Relaxed structures: SbTa on amorphous HfSiO4

The learned potential PET-MAD made the oxide and the electrode by melting and quenching. DFT then relaxed the atoms toward forces of 0.1 eV/Å.

A periodic stack of oxide and electrode (Hf19O76Sb26Si19Ta25), relaxed in r2SCAN:
165
Lattice="10.5 0 0 0 10.5 0 0 0 27.7888" pbc="T T T"
Hf 4.047 8.573 0.215
O 7.689 7.73 0.412
O 7.202 2.784 0.485
O 1.378 1.72 0.785
Si 10.367 2.373 0.76
O 2.129 9.647 0.782
O 5.932 9.757 0.924
O 0.7 7.084 1.279
Hf 0.023 8.938 1.311
Hf 6.072 1.406 1.442
O 6.373 5.449 1.433
Si 7.274 8.915 1.426
O 4.351 7.191 1.548
O 8.662 9.78 1.496
O 3.784 4.541 1.774
O 4.078 1.521 1.933
O 9.287 5.31 1.955
Si 4.855 5.737 2.015
O 9.529 2.476 2.137
Hf 7.725 4.113 2.21
Hf 2.315 0.505 2.38
Si 10.393 6.336 2.468
O 5.944 3.066 2.71
O 0.394 10.403 2.725
O 7.254 0.945 2.873
O 7.022 8.283 2.909
O 9.597 7.736 2.97
Hf 4.097 3.16 3.213
O 3.209 9.471 3.235
Hf 9.127 0.739 3.508
O 4.894 5.624 3.664
O 0.852 5.905 3.67
O 2.4 1.792 3.948
Si 8.298 8.189 3.922
O 7.64 4.602 4.121
O 8.7 9.597 4.523
Si 3.358 9.007 4.79
O 8.107 7.055 5.017
O 4.593 7.948 5.005
Si 4.695 6.324 5.132
O 9.711 1.652 5.152
O 4.388 2.569 5.158
O 2.018 8.221 5.27
Si 3.205 1.505 5.418
Si 7.519 5.587 5.386
Hf 1.47 6.33 5.491
O 3.619 10.431 5.568
O 3.316 5.71 5.715
O 0.44 4.246 5.78
O 6.006 5.828 5.939
O 2.159 1.86 6.585
Hf 0.282 2.379 6.589
O 8.418 5.058 6.61
Si 9.982 4.938 6.994
O 0.234 6.362 7.08
O 10.093 3.678 8.002
Sb 5.036 2.991 8.625
Sb 6.74 0.678 8.838
Sb 4.605 7.358 9.188
Sb 10.435 0.598 9.335
Sb 2.905 9.748 9.596
Sb 6.814 4.819 9.714
Sb 8.348 8.146 10.097
Sb 0.707 6.535 10.454
Sb 2.898 2.572 10.637
Sb 9.03 3.093 10.656
Ta 5.865 9.469 10.924
Ta 8.48 0.307 11.341
Ta 5.91 2.059 11.35
Ta 0.478 9.213 11.516
Ta 3.01 7.739 11.638
Ta 5.904 6.706 11.736
Ta 3.713 0.309 12.138
Ta 0.678 1.441 12.203
Sb 4.247 4.654 12.32
Ta 8.015 8.186 13.009
Sb 8.154 5.385 13.181
Sb 0.699 4.1 13.299
Ta 0.436 6.957 13.266
Ta 6.711 0.283 13.394
Ta 8.61 2.465 13.382
Ta 4.944 8.637 13.513
Ta 3.035 2.521 13.726
Ta 2.099 9.557 13.921
Ta 9.624 10.086 14.131
Ta 3.169 6.459 14.155
Sb 5.928 3.024 14.371
Ta 6.009 6.312 14.904
Ta 0.445 1.805 15.105
Ta 4.497 0.508 15.234
Ta 8.878 6.661 15.642
Sb 6.956 8.974 15.672
Ta 7.79 1.288 15.82
Sb 1 7.798 15.801
Ta 1.297 4.836 15.892
Sb 9.16 3.845 16.085
Ta 4.059 8.324 16.166
Sb 2.779 2.49 16.635
Ta 1.959 10.257 16.7
Sb 3.978 5.555 16.782
Sb 9.83 0.243 17.357
Sb 5.892 2.136 17.62
Sb 7.098 5.493 17.557
Sb 8.803 7.819 18.211
Sb 4.544 10.191 18.186
Sb 0.392 5.844 18.386
Sb 2.386 8.192 18.67
O 6.463 6.982 20.482
O 7.494 9.752 20.658
Si 7.252 8.2 21.145
O 5.067 0.993 21.816
O 3.309 6.594 21.82
O 8.642 7.685 21.874
O 6.014 4.585 22.017
Hf 5.258 6.468 22.106
Hf 6.758 0.135 22.247
O 0.713 7.218 22.239
O 10.421 9.707 22.177
O 6.133 8.528 22.363
Si 9.992 8.199 22.546
O 2.727 0.213 22.641
O 7.532 2.101 22.609
Si 2.015 6.397 22.764
Si 3.957 1.207 22.944
O 1.599 4.861 22.916
Si 6.888 3.667 22.983
O 0.531 2.112 23.139
O 3.43 2.698 23.164
O 8.384 4.279 23.325
Hf 1.009 0.159 23.481
O 7.912 10.002 23.758
Hf 9.256 2.624 23.885
O 5.079 6.439 24.049
Hf 1.983 3.485 24.238
O 2.287 6.968 24.296
O 9.827 8.322 24.265
O 4.691 0.722 24.377
O 6.157 3.402 24.403
Si 8.325 8.912 24.857
O 1.701 9.593 25.078
O 10.337 0.829 25.222
O 10.411 3.763 25.155
O 7.585 7.557 25.221
O 2.932 4.569 25.527
O 2.564 1.708 25.642
O 8.154 2.026 25.611
Hf 3.991 6.212 25.615
Si 4.113 1.105 25.844
Hf 1.041 7.701 25.78
Si 9.044 0.802 26.21
O 8.344 9.856 26.209
Hf 6.542 3.367 26.331
O 10.473 6.122 26.319
Si 9.869 4.648 26.44
O 8.217 4.803 26.503
O 5.554 5.097 26.549
O 5.246 7.647 26.726
Hf 1.573 0.212 26.805
O 5.172 1.92 26.757
Hf 6.982 6.586 26.814
O 2.725 7.489 26.827
O 3.683 10.334 26.784
O 0.225 9.103 27.08
O 9.703 1.152 27.634
O 10.345 3.753 27.713

A periodic stack of oxide and electrode (Hf19O76Sb26Si19Ta25), relaxed in r2SCAN:
165
Lattice="10.5 0 0 0 10.5 0 0 0 27.5435" pbc="T T T"
Hf 9.285 4.2 0.102
O 4.495 0.31 0.407
O 8.274 0.518 0.433
O 0.774 3.979 0.35
O 1.911 9.915 0.428
O 3.251 4.793 0.568
O 1.097 7.014 0.568
O 2.713 2.147 0.943
O 6.896 8.285 1.018
Hf 5.094 8.929 1.017
Si 2.165 3.716 1.077
Hf 0.562 8.845 1.287
Hf 7.983 6.795 1.643
O 9.283 2.616 1.655
Si 9.024 1.038 1.759
O 5.25 3.295 1.9
Hf 4.396 1.587 2.031
O 8.983 4.996 2.127
O 10.363 0.206 2.154
O 6.344 5.781 2.195
O 5.731 0.032 2.564
O 4.109 8.152 2.567
O 2.079 3.888 2.679
O 9.412 7.973 2.681
Si 5.824 4.446 2.922
O 8.119 0.947 3.12
O 1.806 9.277 3.203
Hf 8.956 3.628 3.582
Si 6.894 0.02 3.695
O 7.029 3.662 3.654
O 3.619 1.464 3.847
Si 3.124 8.434 3.765
O 4.672 4.807 4.025
O 7.409 9.01 3.997
O 0.43 2.354 4.117
Si 1.37 3.726 4.086
Hf 0.783 0.283 4.157
O 0.251 4.904 4.242
Si 8.933 8.454 4.187
O 2.51 7.162 4.58
O 9.824 9.673 4.75
O 3.888 9.326 4.913
O 6.394 0.747 5.035
O 8.942 7.155 5.141
O 2.481 3.786 5.235
Si 3.996 4.404 5.434
Hf 4.636 1.345 5.549
O 8.825 4.073 5.582
O 1.784 10.434 5.805
Hf 9.854 5.634 5.956
O 4.808 3.201 6.137
Si 2.548 6.766 6.178
Si 3.077 9.603 6.342
O 3.788 5.725 6.357
O 1.157 6.122 6.632
O 4.077 0.149 7.046
O 2.825 8.153 7.012
Sb 8.142 2.184 8.834
Sb 0.818 3.187 8.925
Sb 1.442 0.285 8.997
Sb 10.006 8.694 8.96
Sb 5.511 5.03 9.27
Sb 4.397 2.257 9.556
Sb 8.704 5.685 9.778
Sb 5.794 8.165 10.12
Sb 1.871 6.376 10.361
Ta 6.64 0.355 10.587
Ta 3.793 10.023 10.571
Ta 9.43 0.622 10.857
Ta 6.906 3.263 11.19
Ta 9.68 3.316 11.204
Ta 8.384 8.518 11.16
Ta 1.987 1.88 11.37
Ta 1.167 9.181 11.4
Ta 3.978 4.411 11.588
Ta 6.302 5.931 11.955
Ta 3.695 7.663 12.094
Ta 9.906 6.362 12.241
Ta 4.813 1.581 12.311
Sb 1.309 4.424 12.658
Ta 5.847 9.373 12.866
Ta 7.736 1.184 13.21
Ta 2.856 10.325 13.267
Ta 0.274 1.597 13.459
Ta 9.595 9.47 13.454
Sb 8.707 4.078 13.729
Sb 7.768 7.337 13.824
Ta 5.957 3.493 13.907
Sb 1.421 7.801 13.968
Ta 3.052 2.902 14.085
Sb 4.377 5.79 14.111
Ta 4.206 8.483 15.031
Ta 4.96 0.765 15.133
Ta 7.188 9.514 15.501
Ta 9.753 0.62 15.744
Sb 2.065 0.606 15.853
Sb 0.588 3.235 15.89
Sb 7.362 1.977 16.019
Sb 9.855 8.363 16.302
Sb 4.429 3.66 16.41
Sb 6.321 7.041 16.798
Sb 3.425 7.294 17.492
Ta 5.485 9.545 17.677
Sb 8.351 10.243 18.12
Sb 3.926 1.334 18.167
Sb 3.166 9.209 19.522
Sb 6.413 1.066 19.82
Sb 5.833 8.852 20.43
O 10.179 0.925 20.733
O 0.365 8.76 20.927
O 9.56 3.589 21.092
O 4.177 2.84 21.425
O 9.234 6.225 21.419
O 7.058 4.59 21.482
Si 10.3 10.089 21.633
Si 10.319 2.281 21.674
O 1.453 2.522 21.744
Si 8.635 4.761 21.799
O 8.892 9.355 22.192
Si 2.961 2.204 22.284
Hf 5.342 4.169 22.391
Hf 10.363 7.482 22.42
O 3.157 0.616 22.549
O 4.118 5.649 22.668
O 1.899 7.986 22.89
O 9.55 1.777 23.02
O 0.649 10.339 23.04
O 0.755 5.748 23.338
O 8.877 4.64 23.418
O 3.233 3 23.707
Hf 2.72 6.411 23.814
Hf 2.576 9.714 23.794
Hf 7.946 9.199 23.905
O 6.354 10.408 23.861
O 6.734 7.634 24.095
O 0.584 3.307 24.198
O 6.064 3.826 24.157
Si 10.296 4.677 24.189
O 9.553 7.842 24.33
O 4.024 7.997 24.401
Hf 0.082 1.411 24.703
Si 5.484 7.669 25.121
O 4.06 0.236 25.224
Si 5.671 0.049 25.305
O 8.83 0.013 25.263
Si 2.92 3.329 25.267
O 1.512 10.426 25.319
O 2.762 4.96 25.36
O 1.634 7.224 25.548
O 10.039 5.167 25.716
O 1.84 2.29 25.912
O 5.373 6.218 25.862
Hf 5.808 4.243 26.013
O 5.867 9.046 26.037
O 6.597 1.14 26.124
O 9.317 2.206 26.24
O 4.248 2.985 26.163
Hf 10.208 7.248 26.205
Si 8.204 1.01 26.429
Hf 2.787 0.713 26.847
O 7.376 3.879 27.068
Hf 2.705 6.42 27.119
O 9.841 8.816 27.327
O 3.944 7.832 27.418
O 8.811 6.271 27.479

A periodic stack of oxide and electrode (Hf19O76Sb26Si19Ta25), relaxed in r2SCAN:
165
Lattice="10.5 0 0 0 10.5 0 0 0 27.1062" pbc="T T T"
O 5.497 9.757 0.041
Hf 1.097 2.304 0.24
O 3.054 5.599 0.476
O 9.707 2.072 0.57
Hf 10.1 6.557 0.691
Si 1.991 9.252 0.819
O 1.035 7.961 0.887
O 7.973 10.031 1.022
O 5.236 7.334 1.152
Si 4.967 8.919 1.348
O 1.187 0.066 1.502
O 8.641 7.412 1.508
O 3.386 9.09 1.653
O 2.028 2.778 1.939
O 7.567 3.046 1.961
O 4.645 3.77 2.015
Hf 4.181 5.94 1.976
O 0.067 5.19 2.06
Si 6.211 3.687 2.587
O 5.881 9.387 2.596
Si 3.415 2.752 2.689
Hf 8.068 8.902 2.718
O 4.18 1.356 2.77
O 6.351 5.309 2.812
Si 0.506 0.037 3.073
O 9.929 9.356 3.18
O 10.229 1.422 3.391
O 3.056 6.612 3.4
Si 10.35 5.226 3.652
Hf 8.438 2.065 3.838
O 7.522 0.347 3.852
O 6.219 2.809 3.941
Hf 5.42 0.426 3.988
O 8.745 5.034 3.972
O 3.231 3.536 4.1
Si 7.309 5.855 4.142
O 7.463 7.425 4.051
O 1.734 10.334 4.104
O 0.493 6.601 4.231
O 0.602 4.001 4.446
Si 2.057 6.768 4.685
O 4.222 9.573 4.668
Si 2.067 3.973 5.175
Si 2.714 9.665 5.228
O 6.51 5.141 5.351
O 2.215 8.139 5.488
O 2.39 5.492 5.648
O 5.117 1.474 5.734
O 8.122 2.495 5.713
Hf 6.336 3.256 6.054
O 2.238 2.951 6.393
O 2.765 0.069 6.56
Hf 3.624 1.787 7.103
O 5.098 3.107 7.604
Sb 8.075 8.081 7.928
Sb 7.905 5.346 8.21
Sb 0.595 8.749 8.645
Sb 3.957 7.629 9.227
Sb 9.248 1.351 9.467
Sb 0.71 4.846 9.567
Sb 2.398 1.682 9.857
Sb 4.88 4.672 9.891
Ta 6.613 6.874 10.293
Ta 9.455 7.014 10.316
Ta 8.466 4.158 10.771
Ta 3.647 9.743 10.948
Sb 5.643 1.232 11.093
Ta 1.761 7.323 11.112
Ta 0.778 10.117 11.193
Sb 8.022 9.062 11.302
Ta 2.657 4.354 11.541
Ta 0.274 2.573 11.567
Ta 8.303 1.141 12.163
Ta 6.145 3.761 12.197
Ta 4.381 6.742 12.15
Ta 10.459 5.351 12.343
Ta 3.021 1.515 12.6
Ta 7.711 6.285 12.773
Ta 5.767 9.323 12.853
Ta 10.248 8.196 13.009
Ta 2.741 9.13 13.37
Ta 8.822 3.362 13.587
Ta 0.306 0.705 13.753
Ta 2.061 6.413 13.898
Ta 5.715 1.508 14.039
Ta 1.313 3.529 14.039
Sb 4.083 4.313 13.986
Ta 5.305 7.017 14.707
Sb 7.921 8.25 14.848
Ta 8.113 0.542 14.907
Ta 9.71 5.921 14.944
Sb 7.02 4.762 15.182
Sb 2.735 1.171 15.431
Sb 0.699 8.766 15.628
Sb 5.166 9.731 15.624
Sb 10.06 2.318 15.977
Sb 1.427 4.988 16.523
Sb 3.101 7.361 16.497
Sb 5.765 2.6 16.642
Sb 8.716 5.875 17.717
Sb 5.95 6.745 17.827
Sb 7.627 0.963 17.873
Sb 4.498 4.426 18.543
Sb 8.947 3.305 19.053
Sb 6.354 3.056 20.226
O 1.413 5.32 20.31
O 0.667 8.251 20.301
Si 0.792 6.716 20.825
O 3.532 0.33 20.872
O 8.904 9.603 20.94
O 6.25 9.96 20.888
O 9.752 6.316 21.145
O 0.864 0.163 21.237
O 2.106 2.579 21.316
Si 10.467 9.312 21.364
Si 4.736 9.95 21.542
Si 2.216 0.993 21.577
O 6.479 4.749 21.553
Si 7.501 9.215 21.637
O 4.31 8.407 21.65
O 7.276 7.614 21.858
Hf 8.141 5.769 22.026
Hf 1.782 4.408 22.116
O 1.779 6.85 22.177
O 3.624 5.1 22.311
O 8.245 1.349 22.921
O 8.89 4.054 22.856
O 10.365 8.653 22.852
O 4.912 0.139 23.016
Hf 3.76 7.219 23.12
Hf 5.258 4.387 23.202
O 2.385 0.87 23.263
O 0.186 2.276 23.263
O 7.342 9.56 23.258
Si 9.097 2.56 23.438
O 0.522 5.327 23.606
O 6.285 2.828 23.683
O 5.572 6.273 23.679
O 2.429 8.737 23.783
Hf 6.551 0.939 23.981
O 2.339 3.408 24.021
O 8.225 6.281 24.016
Hf 0.892 7.393 24.04
Si 1.537 2.007 24.124
Hf 6.83 7.842 24.226
O 4.892 8.522 24.522
O 2.674 6.407 24.717
Hf 3.547 10.03 24.81
O 8.886 2.939 25.039
Hf 9.545 4.972 24.969
O 4.677 1.29 25.246
O 4.587 4.139 25.174
O 1.327 1.356 25.554
O 10.353 6.758 25.703
O 7.357 0.706 25.84
Hf 2.66 4.753 25.849
O 7.46 8.557 25.908
Si 4.698 2.714 26.062
O 0.801 4.083 26.299
O 2.509 9.613 26.432
O 3.24 2.867 26.757
O 8.697 4.839 26.833
Si 7.129 9.887 26.796
O 6.051 2.872 26.905
Hf 8.097 2.904 26.986

A periodic stack of oxide and electrode (Hf19O76Sb26Si19Ta25), relaxed in r2SCAN:
165
Lattice="10.5 0 0 0 10.5 0 0 0 26.8555" pbc="T T T"
O 5.513 5.62 0.005
O 9.152 2.162 0.149
O 3.734 3.406 0.274
Si 0.112 1.626 0.52
O 9.601 6.584 0.503
O 3.295 10.174 0.63
Hf 4.747 1.582 0.739
O 6.476 2.547 0.684
O 1.46 4.686 0.747
O 0.016 10.492 0.715
Si 7.997 2.793 1.097
O 8.301 4.341 1.289
Hf 0.815 6.456 1.294
O 6.825 7.426 1.441
O 1.497 8.632 1.934
O 9.342 8.643 1.862
O 5.886 0.365 2.039
O 0.596 2.224 1.975
O 3.341 5.608 2.042
Si 3.055 9.354 2.02
Hf 2.429 3.458 2.123
Si 0.102 9.58 2.078
Hf 8.359 6.076 2.209
O 4.208 8.272 2.195
O 3.523 1.919 2.27
O 8.236 1.847 2.534
O 10.259 5.945 3.002
Si 6.864 1.043 3.118
Hf 5.813 8.197 3.38
O 2.95 10.238 3.36
O 0.146 10.435 3.429
O 7.493 4.976 3.66
Si 3.649 5.725 3.675
O 7.821 7.532 3.84
Hf 10.288 2.065 3.946
O 1.233 3.655 3.857
O 3.674 4.099 3.978
O 4.997 6.524 4.026
O 7.398 10.243 3.98
O 6.238 2.113 4.13
O 2.254 6.288 4.303
O 4.988 9.352 4.739
Si 3.661 10.259 4.84
O 9.455 3.716 4.863
Hf 0.561 5.408 4.924
O 10.361 8.005 5.047
Si 8.076 4.597 5.079
Si 8.775 7.623 5.148
O 1.213 1.495 5.24
O 9.312 0.676 5.435
O 3.98 1.282 5.372
Hf 2.651 3.028 5.452
Hf 0.623 9.919 5.523
O 8.906 6.019 5.648
Si 7.89 10.381 5.561
O 2.51 9.59 5.772
Hf 5.825 2.321 6.036
O 8.113 8.826 6.038
O 7.071 3.907 6.101
O 1.491 4.358 6.305
O 6.85 0.664 6.486
O 4.263 3.57 6.65
Sb 4.452 7.257 8.294
Sb 0.208 9.689 8.405
Ta 4.535 4.307 8.544
Sb 0.188 6.117 8.817
Sb 3.983 1.306 8.859
Sb 8.561 2.838 8.902
Sb 7.454 7.188 8.862
Ta 0.669 3.547 9.673
Ta 5.752 9.691 9.659
Ta 2.896 9.142 9.924
Ta 8.517 0.058 10.099
Ta 6.162 2.639 10.179
Ta 2.816 6.209 10.298
Sb 1.098 0.931 10.703
Ta 10.348 8.113 10.726
Ta 3.235 3.408 10.769
Ta 5.7 5.585 10.833
Ta 8.553 5.421 11.027
Ta 7.542 8.27 11.467
Ta 3.748 0.639 11.642
Ta 9.416 2.585 11.668
Ta 0.672 5.308 11.683
Ta 4.769 8.256 11.893
Sb 6.503 0.398 12.17
Ta 2.031 8.045 12.428
Ta 9.612 10.177 12.543
Sb 7.032 3.638 12.69
Ta 1.533 2.837 12.821
Ta 3.576 5.534 12.877
Ta 4.446 2.922 13.234
Ta 9.503 7.245 13.296
Ta 6.612 6.308 13.351
Ta 9.394 4.54 13.87
Sb 2.803 0.801 14.303
Sb 1.292 5.919 14.444
Sb 7.544 8.971 14.402
Sb 9.837 1.808 14.467
Sb 4.271 7.934 14.592
Sb 0.677 9.085 14.767
Ta 2.139 3.496 15.489
Sb 4.73 4.805 15.456
Sb 8.172 6.183 15.896
Sb 4.654 1.776 16.408
Sb 9.916 3.914 16.811
Sb 4.987 8.169 17.419
Sb 0.565 9.868 17.484
Sb 6.424 3.902 17.676
Sb 2.163 1.857 17.909
Sb 2.114 5.036 18.065
Sb 2.402 8.03 18.485
Sb 4.878 5.732 19.111
O 10.295 7.832 20.012
O 8.108 9.37 20.412
O 6.518 0.941 20.562
O 4.609 2.791 20.766
Si 9.543 8.962 20.943
Si 0.391 7.048 21.349
Si 6.953 10.086 21.314
Si 5.986 2.242 21.384
O 0.239 5.482 21.396
O 5.723 9.018 21.422
O 0.015 10.12 21.443
O 1.547 2.851 21.643
O 7.169 3.322 21.64
O 1.665 7.807 21.935
O 2.974 0.259 22.083
Hf 3.296 2.212 22.213
O 9.573 7.802 22.24
O 3.097 4.699 22.626
O 4.49 7.028 22.704
Hf 1.515 9.724 22.709
Hf 1.06 4.335 22.805
Si 5.603 8.203 22.821
O 7.52 10.38 22.8
O 5.472 1.798 22.913
O 7.01 7.53 23.193
Si 4.185 5.593 23.382
Hf 7.204 3.846 23.535
O 5.493 4.802 23.829
O 8.651 5.136 23.782
Hf 8.719 7.057 23.998
O 5.174 9.306 23.971
O 0.231 3.103 24.136
O 0.851 6.183 24.134
O 0.978 0.448 24.197
O 2.748 2.426 24.175
Hf 6.637 0.604 24.456
O 2.39 8.54 24.492
Si 1.264 1.972 24.657
O 7.466 2.34 24.704
O 3.384 6.018 24.814
Si 1.974 7.001 24.9
O 9.806 8.33 25.154
Hf 3.934 9.461 25.581
O 4.894 0.718 25.714
O 7.469 7.251 25.84
O 7.588 10.095 25.934
O 1.241 1.959 26.309
O 4.976 8.091 26.423
O 2.063 6.999 26.549
Hf 8.726 8.712 26.673
Hf 3.579 5.306 26.842
Si 6.169 7.076 26.809

A periodic stack of oxide and electrode (Hf19O76Sb26Si19Ta25), relaxed in r2SCAN:
165
Lattice="10.5 0 0 0 10.5 0 0 0 27.871" pbc="T T T"
Hf 8.573 5.662 0.08
O 1.584 9.603 0.128
O 10.236 2.567 0.229
O 4.463 8.118 0.439
O 7.165 4.352 0.481
Si 5.844 3.481 0.774
O 4.427 4.382 0.95
O 9.461 10.25 1.176
Hf 1.076 6.373 1.45
O 7.678 6.948 1.536
O 3.191 6.318 1.715
Hf 7.919 8.932 1.681
Si 1.833 9.643 1.732
Hf 9.998 1.616 1.872
O 9.867 5.42 1.892
O 6.116 9.588 1.879
Si 4.707 8.75 1.974
O 5.914 2.724 2.184
O 1.858 4.287 2.219
Si 3.416 4.781 2.237
O 0.939 8.351 2.207
O 3.358 9.619 2.208
O 1.21 0.525 2.368
O 8.228 1.717 2.616
O 4.905 7.72 3.177
Si 7.108 2.67 3.296
O 8.91 8.281 3.377
O 7.679 4.178 3.505
Hf 8.045 6.123 3.52
O 0.196 2.543 3.62
O 4.131 4.504 3.624
O 1.379 6.398 3.567
Hf 0.568 4.572 3.927
O 3.365 1.633 4.279
Hf 0.198 7.877 4.251
Hf 1.552 1.166 4.357
O 1.576 9.542 4.495
O 6.573 1.96 4.629
O 9.7 5.959 4.639
O 6.865 6.756 4.886
O 1.996 4.196 5.188
Si 3.61 4.569 5.21
Hf 5.13 7.569 5.188
O 4.66 9.764 5.186
Hf 4.878 1.579 5.526
O 3.892 6.095 5.629
O 4.407 3.444 6.032
O 1.07 0.682 6.238
O 0.288 8.399 6.205
Si 1.392 9.58 6.182
Si 4.333 9.626 6.811
O 2.734 9.265 7.002
O 5.173 8.295 7.12
O 4.675 0.63 7.306
Sb 8.666 3.412 7.899
Sb 9.104 0.367 8.103
Sb 8.871 7.268 8.909
Sb 6.157 3.422 9.166
Sb 0.726 5.135 9.419
Sb 6.825 10.009 9.565
Sb 1.682 8.058 10.039
Ta 8.447 4.873 10.439
Ta 8.519 1.87 10.481
Sb 1.523 0.485 10.574
Ta 9.66 9.459 10.781
Ta 5.497 1.54 11.207
Sb 2.857 3.222 11.272
Ta 7.48 7.747 11.419
Sb 5.855 5.375 11.482
Ta 10.215 6.737 11.662
Ta 10.456 3.998 11.964
Sb 4.9 9.291 11.967
Ta 7.647 10.454 12.359
Ta 7.349 2.9 12.699
Ta 10.22 1.167 12.804
Ta 1.522 8.87 12.873
Ta 3.027 0.892 13.007
Sb 2.56 6.008 13.109
Ta 4.617 3.601 13.397
Ta 8.126 5.805 13.385
Ta 9.479 8.75 13.757
Ta 1.689 3.178 14.039
Ta 5.707 0.869 14.101
Ta 6.72 8.546 14.285
Sb 9.343 3.452 14.54
Ta 0.21 5.951 14.511
Sb 3.865 9.25 14.846
Sb 5.573 5.99 14.885
Ta 1.142 0.242 15.002
Ta 8.337 0.829 14.989
Ta 6.37 3.254 15.581
Ta 3.725 1.897 15.7
Ta 3.097 4.81 15.722
Ta 1.622 8.043 15.939
Sb 8.528 7.058 15.982
Sb 9.715 9.585 16.755
Sb 1.088 2.435 16.855
Sb 6.06 0.433 16.961
Sb 0.745 5.506 17.333
Sb 3.978 6.911 17.542
Sb 2.616 0.074 17.621
Sb 8.191 2.213 17.735
Sb 7.107 4.896 17.789
Sb 4.468 3.602 17.946
Sb 1.592 7.775 18.799
O 8.563 7.8 20.137
O 10.353 9.854 20.581
O 5.356 6.248 20.653
Hf 7.322 6.349 20.743
O 8.144 4.617 21.072
Si 9.504 8.603 21.182
O 2.04 1.643 21.297
O 3.787 3.675 21.618
Hf 0.299 0.884 21.719
O 4.66 1.127 21.69
O 9.635 2.44 21.659
Si 3.435 2.139 21.919
Hf 4.066 5.584 21.927
Si 9.243 3.96 22.048
O 0.076 4.882 22.032
O 2.284 6.369 21.956
O 10.451 7.549 21.985
O 8.59 9.37 22.323
Si 0.776 6.265 22.519
O 7.396 7.089 22.557
O 6.072 9.368 23.143
Si 7.481 8.563 23.208
Hf 5.456 0.668 23.449
O 0.594 0.08 23.463
O 7.082 1.704 23.486
O 8.592 3.933 23.549
O 3.37 1.962 23.613
O 5.071 5.981 23.579
O 0.828 6.213 24.139
Si 7.515 3.01 24.34
O 3.449 4.369 24.536
O 6.115 3.778 24.642
Si 2.769 2.925 24.816
Si 4.989 4.937 24.795
O 7.992 8.544 24.759
O 1.172 3 24.864
Si 1 10.117 24.936
O 2.588 10.055 25.147
O 5.093 0.648 25.463
O 0.405 8.644 25.49
O 8.313 2.583 25.684
O 0.125 0.534 26.036
Hf 0.913 6.64 26.015
O 5.7 8.481 26.025
Hf 10.161 2.94 26.185
O 2.854 7.495 26.242
Si 7.264 8.153 26.158
O 3.31 2.433 26.255
O 5.038 5.467 26.302
O 7.624 6.633 26.548
Hf 3.94 9.294 26.459
O 9.971 4.939 26.55
Si 4.552 1.513 26.746
Hf 10.173 9.45 27.294
O 5.65 2.464 27.42
O 8.06 9.015 27.361
O 1.896 5.609 27.529
Hf 3.824 6.304 27.577
O 4.056 0.334 27.707
O 10.328 7.338 27.744
